Relaxed crystal structures

Lu2NiPt (Amm2), relaxed in r2SCAN:
{"group": "Amm2", "cell": {"a": 4.171, "b": 3.724, "c": 10.159}, "sites": [["Lu", "2a", 0, 0, 0.14], ["Lu", "2b", 0.5, 0, 0.8564], ["Ni", "2a", 0, 0, 0.4171], ["Pt", "2b", 0.5, 0, 0.5747]]}

LuZrNi2 (Amm2), relaxed in r2SCAN:
{"group": "Amm2", "cell": {"a": 4.199, "b": 3.412, "c": 9.676}, "sites": [["Lu", "2a", 0, 0, 0.14], ["Zr", "2b", 0.5, 0, 0.8615], ["Ni", "2a", 0, 0, 0.4174], ["Ni", "2b", 0.5, 0, 0.5737]]}

Lu2Ni2Ga (Immm), relaxed in r2SCAN:
{"group": "Immm", "cell": {"a": 4.106, "b": 5.234, "c": 8.016}, "sites": [["Lu", "4j", 0.5, 0, 0.2985], ["Ni", "4h", 0, 0.2316, 0.5], ["Ga", "2a", 0, 0, 0]]}

Lu2Ni2Ge (Immm), relaxed in r2SCAN:
{"group": "Immm", "cell": {"a": 4.06, "b": 5.159, "c": 8.148}, "sites": [["Lu", "4j", 0.5, 0, 0.3018], ["Ni", "4h", 0, 0.2356, 0.5], ["Ge", "2a", 0, 0, 0]]}

Lu2Ni2Pb (Immm), relaxed in r2SCAN:
{"group": "Immm", "cell": {"a": 4.205, "b": 5.701, "c": 8.035}, "sites": [["Lu", "4j", 0.5, 0, 0.2982], ["Ni", "4h", 0, 0.202, 0.5], ["Pb", "2a", 0, 0, 0]]}

LuScNi2Sn (Pmmn), relaxed in r2SCAN:
{"group": "Pmmn", "origin": 1, "cell": {"a": 4.228, "b": 5.434, "c": 7.774}, "sites": [["Sn", "2a", 0, 0, 0.7363], ["Lu", "2b", 0, 0.5, 0.9543], ["Sc", "2b", 0, 0.5, 0.5485], ["Ni", "4e", 0, 0.2151, 0.258]]}

LuYNi2Sn (Pmmn), relaxed in r2SCAN:
{"group": "Pmmn", "origin": 1, "cell": {"a": 4.234, "b": 5.556, "c": 8.182}, "sites": [["Sn", "2a", 0, 0, 0.753], ["Lu", "2b", 0, 0.5, 0.9532], ["Y", "2b", 0, 0.5, 0.5479], ["Ni", "4e", 0, 0.2124, 0.2406]]}

Lu2Ni2Sn (Cmmm), relaxed in r2SCAN:
{"group": "Cmmm", "cell": {"a": 3.924, "b": 13.625, "c": 3.546}, "sites": [["Lu", "4j", 0, 0.3612, 0.5], ["Ni", "4i", 0, 0.1972, 0], ["Sn", "2a", 0, 0, 0]]}
